Relaxed structures from a DFT study of monolayer PtSe2 on a polar monolayer of α-In2Se3-type Ga2S3; 1×1 on 1×1 cells, the polar layer strained to fit

They can include metastable forms, forms that only their symmetry keeps from distorting, and reference structures, such as a clean host or a free molecule. Many lattices were held, and may come from another functional.

A free-standing sheet (2 Ga and 3 S atoms), relaxed in r2SCAN+rVV10:
5
Lattice="3.1932 -1.8436 0 3.1932 1.8436 0 0 0 20" pbc="T T F"
S 0 0 7.094
Ga 2.129 0 8.092
S 2.129 0 10.286
Ga 4.258 0 11.813
S 0 0 12.908

A free-standing sheet (2 Ga and 3 S atoms), relaxed in rev-vdW-DF2:
5
Lattice="3.2153 -1.8564 0 3.2153 1.8564 0 0 0 20" pbc="T T F"
S 0 0 7.067
Ga 2.144 0 8.083
S 2.144 0 10.297
Ga 4.287 0 11.822
S 0 0 12.935

A free-standing sheet (2 Ga, 1 Pt, 3 S and 2 Se atoms), loosely relaxed in rev-vdW-DF2:
8
Lattice="3.2153 -1.8564 0 3.2153 1.8564 0 0 0 26" pbc="T T F"
S 4.287 0 6.898
Ga 0 0 7.913
S 0 0 10.129
Ga 2.144 0 11.653
S 4.287 0 12.771
Se 4.287 0 16.447
Pt 0 0 17.778
Se 2.144 0 19.109

A free-standing sheet (2 Ga, 1 Pt, 3 S and 2 Se atoms), loosely relaxed in rev-vdW-DF2:
8
Lattice="3.2153 -1.8564 0 3.2153 1.8564 0 0 0 26" pbc="T T F"
S 4.287 0 7.248
Ga 0 0 8.262
S 0 0 10.48
Ga 2.144 0 11.998
S 4.287 0 13.121
Se 2.144 0 16.099
Pt 4.287 0 17.426
Se 0 0 18.76

A free-standing sheet (2 Ga, 1 Pt, 3 S and 2 Se atoms), loosely relaxed in rev-vdW-DF2:
8
Lattice="3.2153 -1.8564 0 3.2153 1.8564 0 0 0 26" pbc="T T F"
S 4.287 0 7.26
Ga 0 0 8.274
S 0 0 10.492
Ga 2.144 0 12.011
S 4.287 0 13.131
Se 2.144 0 16.082
Pt 0 0 17.404
Se 4.287 0 18.741

A free-standing sheet (2 Ga, 1 Pt, 3 S and 2 Se atoms), loosely relaxed in rev-vdW-DF2:
8
Lattice="3.2153 -1.8564 0 3.2153 1.8564 0 0 0 26" pbc="T T F"
S 4.287 0 7.26
Ga 0 0 8.274
S 0 0 10.492
Ga 2.144 0 12.011
S 4.287 0 13.131
Se 0 0 16.079
Pt 4.287 0 17.407
Se 2.144 0 18.74

A free-standing sheet (2 Ga, 1 Pt, 3 S and 2 Se atoms), loosely relaxed in rev-vdW-DF2:
8
Lattice="3.2153 -1.8564 0 3.2153 1.8564 0 0 0 26" pbc="T T F"
S 4.287 0 6.903
Ga 0 0 7.917
S 0 0 10.133
Ga 2.144 0 11.657
S 4.287 0 12.776
Se 4.287 0 16.44
Pt 2.144 0 17.771
Se 0 0 19.102

A free-standing sheet (2 Ga, 1 Pt, 3 S and 2 Se atoms), relaxed in r2SCAN+rVV10:
8
Lattice="3.1932 -1.8436 0 3.1932 1.8436 0 0 0 26" pbc="T T F"
S 4.258 0 7.268
Ga 0 0 8.265
S 0 0 10.461
Ga 2.129 0 11.985
S 4.258 0 13.083
Se 0 0 16.092
Pt 2.129 0 17.412
Se 4.258 0 18.743

A free-standing sheet (2 Ga, 1 Pt, 3 S and 2 Se atoms), loosely relaxed in rev-vdW-DF2:
8
Lattice="3.2153 -1.8564 0 3.2153 1.8564 0 0 0 26" pbc="T T F"
S 2.144 0 7.226
Ga 0 0 8.339
S 4.287 0 9.864
Ga 4.287 0 12.079
S 2.144 0 13.096
Se 4.287 0 16.137
Pt 0 0 17.46
Se 2.144 0 18.796

A free-standing sheet (2 Ga, 1 Pt, 3 S and 2 Se atoms), loosely relaxed in rev-vdW-DF2:
8
Lattice="3.2153 -1.8564 0 3.2153 1.8564 0 0 0 26" pbc="T T F"
S 2.144 0 6.867
Ga 0 0 7.979
S 4.287 0 9.505
Ga 4.287 0 11.72
S 2.144 0 12.738
Se 2.144 0 16.5
Pt 4.287 0 17.832
Se 0 0 19.162

A free-standing sheet (2 Ga, 1 Pt, 3 S and 2 Se atoms), loosely relaxed in rev-vdW-DF2:
8
Lattice="3.2153 -1.8564 0 3.2153 1.8564 0 0 0 26" pbc="T T F"
S 2.144 0 7.227
Ga 0 0 8.34
S 4.287 0 9.865
Ga 4.287 0 12.081
S 2.144 0 13.1
Se 0 0 16.132
Pt 2.144 0 17.46
Se 4.287 0 18.793

A free-standing sheet (2 Ga, 1 Pt, 3 S and 2 Se atoms), loosely relaxed in rev-vdW-DF2:
8
Lattice="3.2153 -1.8564 0 3.2153 1.8564 0 0 0 26" pbc="T T F"
S 2.144 0 6.867
Ga 0 0 7.98
S 4.287 0 9.505
Ga 4.287 0 11.72
S 2.144 0 12.738
Se 2.144 0 16.499
Pt 0 0 17.831
Se 4.287 0 19.161

A free-standing sheet (2 Ga, 1 Pt, 3 S and 2 Se atoms), loosely relaxed in rev-vdW-DF2:
8
Lattice="3.2153 -1.8564 0 3.2153 1.8564 0 0 0 26" pbc="T T F"
S 2.144 0 7.202
Ga 0 0 8.315
S 4.287 0 9.841
Ga 4.287 0 12.057
S 2.144 0 13.076
Se 4.287 0 16.172
Pt 2.144 0 17.5
Se 0 0 18.833

A free-standing sheet (2 Ga, 1 Pt, 3 S and 2 Se atoms), relaxed in r2SCAN+rVV10:
8
Lattice="3.1932 -1.8436 0 3.1932 1.8436 0 0 0 26" pbc="T T F"
S 2.129 0 7.237
Ga 0 0 8.332
S 4.258 0 9.859
Ga 4.258 0 12.053
S 2.129 0 13.049
Se 0 0 16.144
Pt 4.258 0 17.465
Se 2.129 0 18.795

A free-standing sheet (2 Ga, 1 Pt, 3 S and 2 Se atoms), relaxed in rev-vdW-DF2:
8
Lattice="3.2153 -1.8564 0 3.2153 1.8564 0 0 0 26" pbc="T T F"
S 4.287 0 7.322
Ga 0 0 8.335
S 0 0 10.554
Ga 2.144 0 12.072
S 4.287 0 13.195
Se 0 0 15.98
Pt 2.144 0 17.299
Se 4.287 0 18.637

A free-standing sheet (2 Ga, 1 Pt, 3 S and 2 Se atoms), relaxed in rev-vdW-DF2:
8
Lattice="3.2153 -1.8564 0 3.2153 1.8564 0 0 0 26" pbc="T T F"
S 2.144 0 7.26
Ga 0 0 8.373
S 4.287 0 9.898
Ga 4.287 0 12.113
S 2.144 0 13.13
Se 0 0 16.081
Pt 4.287 0 17.404
Se 2.144 0 18.739

A free-standing sheet (2 Ga and 3 S atoms), relaxed in optB86b-vdW:
5
Lattice="3.2127 -1.8549 0 3.2127 1.8549 0 0 0 20" pbc="T T F"
S 0 0 7.07
Ga 2.142 0 8.085
S 2.142 0 10.298
Ga 4.284 0 11.821
S 0 0 12.933

A free-standing sheet (2 Ga, 1 Pt, 3 S and 2 Se atoms), relaxed in optB86b-vdW:
8
Lattice="3.2127 -1.8549 0 3.2127 1.8549 0 0 0 26" pbc="T T F"
S 4.284 0 7.319
Ga 0 0 8.332
S 0 0 10.548
Ga 2.142 0 12.065
S 4.284 0 13.186
Se 0 0 15.984
Pt 2.142 0 17.305
Se 4.284 0 18.644

A free-standing sheet (2 Ga, 1 Pt, 3 S and 2 Se atoms), relaxed in optB86b-vdW:
8
Lattice="3.2127 -1.8549 0 3.2127 1.8549 0 0 0 26" pbc="T T F"
S 2.142 0 7.26
Ga 0 0 8.372
S 4.284 0 9.895
Ga 4.284 0 12.109
S 2.142 0 13.125
Se 0 0 16.08
Pt 4.284 0 17.404
Se 2.142 0 18.74
